Relaxed structures: Fm-3m Cu(111) on I-42d CuGaS2(101)

12 cells of Cu(111) on 2 of CuGaS2(101), with [2-31] along [11-1]; the film is strained by −1.8% and −4.3% in the plane and +1.8% along its normal. The learned potential PET-MAD placed the film on the substrate, for up to three pairs of terminations. DFT then relaxed up to 6 Å on each side of the interface, with the rest of the substrate held and the rest of the film rigid, and the same atoms of each slab alone.

The interface (Cu92Ga20S40), relaxed in r2SCAN+rVV10:
152
Lattice="-2.6528 5.8653 0 -7.9583 -5.8653 0 0 0 48" pbc="T T F"
S -9.284 -0.834 6.624
S -3.979 -0.834 6.624
S -6.692 -3.13 7.611
S -4.04 2.735 7.611
Ga -8.339 0.771 7.749
Ga -3.034 0.771 7.749
Ga -5.313 -1.472 8.303
Ga -2.661 4.394 8.303
S -6.557 0.371 9.032
S -1.252 0.371 9.032
Cu -7.859 -3.69 9.492
Cu -5.207 2.175 9.492
S -9.297 -1.992 10.134
S -3.992 -1.992 10.134
Cu -7.992 -0.219 10.715
Cu -2.686 -0.22 10.715
S -6.631 -4.296 11.327
S -3.979 1.569 11.327
Ga -5.306 -2.533 11.916
Ga -2.653 3.332 11.916
S -6.634 -0.767 12.507
S -1.329 -0.767 12.507
Ga -7.958 -4.866 13.099
Ga -5.306 0.999 13.099
S -6.632 2.767 13.693
S -1.326 2.767 13.693
Cu -7.958 -1.333 14.282
Cu -2.653 -1.333 14.282
S -9.282 0.433 14.873
S -3.977 0.433 14.873
Cu -5.306 -3.666 15.465
Cu -2.653 2.199 15.465
S -6.632 -1.901 16.054
S -3.979 3.964 16.054
Ga -5.306 -0.134 16.648
Ga -2.653 5.732 16.648
S -6.634 1.633 17.239
S -1.329 1.633 17.239
Ga -7.958 -2.466 17.831
Ga -5.306 3.399 17.831
S -9.285 -0.699 18.424
S -3.979 -0.699 18.424
Cu -7.958 1.066 19.014
Cu -2.653 1.066 19.014
S -6.629 -3.033 19.605
S -3.977 2.832 19.605
Cu -5.306 -1.267 20.197
Cu -2.653 4.599 20.197
S -6.632 0.499 20.786
S -1.326 0.499 20.786
Ga -7.958 -3.599 21.38
Ga -5.306 2.266 21.38
S -9.287 -1.833 21.971
S -3.982 -1.833 21.971
Ga -7.958 -0.067 22.563
Ga -2.653 -0.067 22.563
S -6.632 -4.165 23.156
S -3.979 1.701 23.156
Cu -5.306 -2.4 23.746
Cu -2.653 3.466 23.746
S -6.642 -0.643 24.325
S -1.314 -0.624 24.316
Cu -5.284 1.084 24.93
Cu -7.926 -4.759 24.961
S -6.572 2.893 25.44
S -1.327 2.871 25.496
Ga -7.961 -1.231 26.103
Ga -2.654 -1.158 26.082
S -9.305 0.513 26.761
S -4.044 0.529 26.756
Ga -5.229 -3.604 27.191
Ga -2.761 2.369 27.211
S -6.45 -1.749 27.757
S -3.943 4.224 27.844
Cu -7.697 -5.614 28.852
Cu -4.904 -0.151 28.895
S -6.634 1.534 28.971
S -1.553 1.751 29.017
Cu -3.077 -2.15 29.119
Cu -7.615 -2.926 29.177
Cu -8.413 0.881 30.518
Cu -1.978 0.338 30.907
Cu -4.191 1.356 31.009
Cu -2.154 2.827 30.992
Cu -5.975 -2.529 31.055
Cu -8.167 -1.528 31.118
Cu -3.988 -1.046 31.063
Cu -6.193 -0.098 31.066
Cu -6.416 2.378 31.108
Cu -4.363 3.807 31.135
Cu -2.382 5.255 31.114
Cu -7.878 -4.091 31.206
Cu -2.559 -0.862 33.127
Cu -8.962 -0.354 33.138
Cu -4.779 0.114 33.148
Cu -7.002 1.08 33.106
Cu -2.778 1.565 33.074
Cu -4.998 2.536 33.141
Cu -6.518 -3.798 33.162
Cu -8.749 -2.834 33.167
Cu -4.547 -2.334 33.164
Cu -6.759 -1.353 33.157
Cu -0.596 0.575 33.188
Cu -2.983 3.998 33.153
Cu -7.147 -5.055 35.24
Cu -5.152 -3.593 35.245
Cu -7.363 -2.609 35.247
Cu -3.158 -2.121 35.236
Cu -9.571 -1.629 35.239
Cu -5.373 -1.144 35.244
Cu -1.178 -0.67 35.249
Cu -7.585 -0.164 35.238
Cu -3.386 0.324 35.221
Cu -5.604 1.299 35.239
Cu -3.61 2.757 35.226
Cu -1.408 1.787 35.251
Cu -7.957 -3.875 37.332
Cu -5.967 -2.409 37.332
Cu -8.178 -1.431 37.332
Cu -3.978 -0.942 37.332
Cu -10.389 -0.454 37.332
Cu -6.188 0.035 37.332
Cu -1.988 0.524 37.332
Cu -8.399 1.013 37.332
Cu -4.199 1.501 37.332
Cu -6.409 2.479 37.332
Cu -2.209 2.968 37.332
Cu -4.42 3.945 37.332
Cu -6.557 -3.7 39.397
Cu -8.768 -2.722 39.397
Cu -4.568 -2.233 39.397
Cu -6.778 -1.256 39.397
Cu -2.578 -0.767 39.397
Cu -8.989 -0.278 39.397
Cu -4.789 0.211 39.397
Cu -0.589 0.7 39.397
Cu -7 1.188 39.397
Cu -2.799 1.677 39.397
Cu -5.01 2.655 39.397
Cu -3.02 4.121 39.397
Cu -7.144 -4.984 41.468
Cu -5.155 -3.517 41.468
Cu -7.365 -2.54 41.468
Cu -3.165 -2.051 41.468
Cu -9.576 -1.562 41.468
Cu -5.376 -1.073 41.468
Cu -1.176 -0.585 41.468
Cu -7.587 -0.096 41.468
Cu -3.386 0.393 41.468
Cu -5.597 1.371 41.468
Cu -1.397 1.859 41.468
Cu -3.607 2.837 41.468

The strained slab of Fm-3m Cu(111) alone (Cu72), relaxed in r2SCAN+rVV10:
72
Lattice="-2.6528 5.8653 0 -7.9583 -5.8653 0 0 0 24" pbc="T T F"
Cu -7.937 -4.008 6.774
Cu -5.948 -2.542 6.774
Cu -8.158 -1.564 6.775
Cu -3.958 -1.075 6.775
Cu -6.169 -0.098 6.774
Cu -1.969 0.391 6.774
Cu -8.379 0.88 6.775
Cu -4.179 1.369 6.775
Cu -6.39 2.346 6.775
Cu -2.19 2.835 6.775
Cu -4.4 3.813 6.774
Cu -2.411 5.279 6.775
Cu -6.539 -3.813 8.857
Cu -8.75 -2.836 8.857
Cu -4.55 -2.347 8.857
Cu -6.76 -1.37 8.857
Cu -2.56 -0.881 8.857
Cu -8.971 -0.392 8.857
Cu -4.771 0.097 8.857
Cu -0.57 0.586 8.857
Cu -6.981 1.074 8.857
Cu -2.781 1.563 8.857
Cu -4.992 2.541 8.857
Cu -3.002 4.007 8.857
Cu -7.14 -5.072 10.948
Cu -5.151 -3.606 10.948
Cu -7.361 -2.628 10.948
Cu -3.161 -2.139 10.948
Cu -9.572 -1.65 10.948
Cu -5.372 -1.162 10.948
Cu -1.171 -0.673 10.948
Cu -7.582 -0.184 10.948
Cu -3.382 0.305 10.948
Cu -5.593 1.282 10.948
Cu -1.393 1.771 10.948
Cu -3.603 2.749 10.948
Cu -7.947 -3.898 13.037
Cu -5.958 -2.432 13.037
Cu -8.168 -1.454 13.037
Cu -3.968 -0.965 13.037
Cu -10.379 -0.477 13.037
Cu -6.179 0.012 13.037
Cu -1.979 0.501 13.037
Cu -8.389 0.99 13.037
Cu -4.189 1.479 13.037
Cu -6.4 2.456 13.037
Cu -2.2 2.945 13.037
Cu -4.41 3.922 13.037
Cu -6.548 -3.722 15.102
Cu -8.759 -2.745 15.102
Cu -4.558 -2.256 15.102
Cu -6.769 -1.278 15.102
Cu -2.569 -0.79 15.102
Cu -8.98 -0.301 15.102
Cu -4.779 0.188 15.102
Cu -0.579 0.677 15.102
Cu -6.99 1.165 15.102
Cu -2.79 1.654 15.102
Cu -5.001 2.632 15.102
Cu -3.011 4.098 15.102
Cu -7.135 -5.006 17.172
Cu -5.145 -3.54 17.172
Cu -7.356 -2.562 17.172
Cu -3.156 -2.074 17.172
Cu -9.567 -1.585 17.172
Cu -5.367 -1.096 17.172
Cu -1.166 -0.607 17.172
Cu -7.577 -0.119 17.172
Cu -3.377 0.37 17.172
Cu -5.588 1.348 17.172
Cu -1.387 1.837 17.172
Cu -3.598 2.814 17.172

The interface (Cu92Ga20S40), relaxed in r2SCAN+rVV10:
152
Lattice="-2.6528 5.8653 0 -7.9583 -5.8653 0 0 0 48" pbc="T T F"
S -6.952 1.563 6.648
S -1.647 1.563 6.648
Cu -8.031 -5.598 7.203
Cu -5.378 0.267 7.203
Cu -8.263 -3.011 7.855
Cu -5.611 2.854 7.855
S -9.19 -0.915 8.155
S -3.884 -0.915 8.155
Ga -7.873 0.956 8.606
Ga -2.568 0.956 8.606
S -6.598 -3.18 9.311
S -3.945 2.685 9.311
Ga -5.313 -1.379 9.9
Ga -2.66 4.486 9.9
S -6.64 0.38 10.485
S -1.335 0.38 10.485
Cu -7.958 -3.727 11.062
Cu -5.305 2.138 11.062
S -9.282 -1.967 11.662
S -3.977 -1.967 11.662
Cu -7.958 -0.2 12.253
Cu -2.653 -0.2 12.253
S -6.632 -4.301 12.842
S -3.979 1.565 12.842
Ga -5.306 -2.533 13.436
Ga -2.653 3.332 13.436
S -6.634 -0.767 14.028
S -1.329 -0.767 14.028
Ga -7.958 -4.866 14.619
Ga -5.306 0.999 14.619
S -6.632 2.767 15.213
S -1.326 2.767 15.213
Cu -7.958 -1.333 15.802
Cu -2.653 -1.333 15.802
S -9.282 0.433 16.394
S -3.977 0.433 16.394
Cu -5.306 -3.666 16.985
Cu -2.653 2.199 16.985
S -6.632 -1.901 17.574
S -3.979 3.964 17.574
Ga -5.306 -0.134 18.168
Ga -2.653 5.732 18.168
S -6.634 1.633 18.759
S -1.329 1.633 18.759
Ga -7.958 -2.466 19.351
Ga -5.306 3.399 19.351
S -9.285 -0.699 19.945
S -3.979 -0.699 19.945
Cu -7.958 1.066 20.534
Cu -2.653 1.066 20.534
S -6.629 -3.033 21.125
S -3.977 2.832 21.125
Cu -5.306 -1.267 21.717
Cu -2.653 4.599 21.717
S -6.632 0.499 22.306
S -1.326 0.499 22.306
Ga -7.958 -3.599 22.9
Ga -5.306 2.266 22.9
S -9.287 -1.833 23.491
S -3.982 -1.833 23.491
Ga -7.961 -0.06 24.069
Ga -2.646 -0.065 24.07
S -6.652 -4.184 24.682
S -3.974 1.689 24.673
Cu -5.367 -2.392 25.228
Cu -2.674 3.465 25.254
S -6.644 -0.607 25.839
S -1.313 -0.611 25.834
Cu -7.926 -4.73 26.514
Cu -5.245 1.108 26.483
S -6.636 2.863 26.919
S -1.321 2.908 26.995
Ga -2.764 -1.185 27.501
Ga -8.061 -1.127 27.565
S -9.294 0.625 28.327
S -3.938 0.576 28.276
Ga -4.991 -3.618 28.887
Ga -2.332 2.173 28.932
S -6.511 -1.668 29.159
S -4.005 3.989 29.174
Cu -9.521 0.694 30.857
Cu -5.558 3.622 30.922
Cu -7.303 -0.284 31.012
Cu -3.15 0.238 30.959
Cu -5.347 1.191 30.996
Cu -1.159 1.703 31.021
Cu -3.562 5.157 31.042
Cu -7.136 -2.74 31.078
Cu -9.327 -1.74 31.081
Cu -5.089 -1.256 31.066
Cu -7.498 2.147 31.184
Cu -3.345 2.663 31.164
Cu -6.302 -3.889 33.117
Cu -8.505 -2.904 33.149
Cu -4.289 -2.402 33.143
Cu -6.508 -1.447 33.147
Cu -2.314 -0.952 33.077
Cu -8.716 -0.448 33.073
Cu -4.516 0.037 33.077
Cu -0.31 0.523 33.055
Cu -4.759 2.47 33.134
Cu -6.722 0.98 33.165
Cu -2.534 1.483 33.154
Cu -2.754 3.949 33.172
Cu -7.68 -4.1 35.217
Cu -5.688 -2.629 35.229
Cu -7.898 -1.644 35.225
Cu -3.693 -1.149 35.214
Cu -10.1 -0.66 35.213
Cu -5.896 -0.186 35.228
Cu -1.702 0.303 35.205
Cu -8.125 0.793 35.22
Cu -3.925 1.279 35.227
Cu -6.133 2.263 35.23
Cu -1.93 2.75 35.234
Cu -4.146 3.731 35.229
Cu -7.087 -2.829 37.316
Cu -9.298 -1.852 37.316
Cu -5.098 -1.363 37.316
Cu -7.308 -0.385 37.316
Cu -3.108 0.104 37.316
Cu -9.519 0.592 37.316
Cu -5.319 1.081 37.316
Cu -1.118 1.57 37.316
Cu -7.529 2.059 37.316
Cu -3.329 2.547 37.316
Cu -5.54 3.525 37.316
Cu -3.55 4.991 37.316
Cu -6.276 -3.982 39.381
Cu -8.487 -3.005 39.381
Cu -4.286 -2.516 39.381
Cu -6.497 -1.539 39.381
Cu -2.297 -1.05 39.381
Cu -8.708 -0.561 39.381
Cu -4.507 -0.072 39.381
Cu -0.307 0.417 39.381
Cu -6.718 0.905 39.381
Cu -2.518 1.394 39.381
Cu -4.729 2.372 39.381
Cu -2.739 3.838 39.381
Cu -7.679 -4.165 41.451
Cu -5.689 -2.698 41.451
Cu -7.9 -1.721 41.451
Cu -3.699 -1.232 41.451
Cu -10.11 -0.743 41.451
Cu -5.91 -0.255 41.451
Cu -1.71 0.234 41.451
Cu -8.121 0.723 41.451
Cu -3.92 1.212 41.451
Cu -6.131 2.189 41.451
Cu -1.931 2.678 41.451
Cu -4.141 3.656 41.451
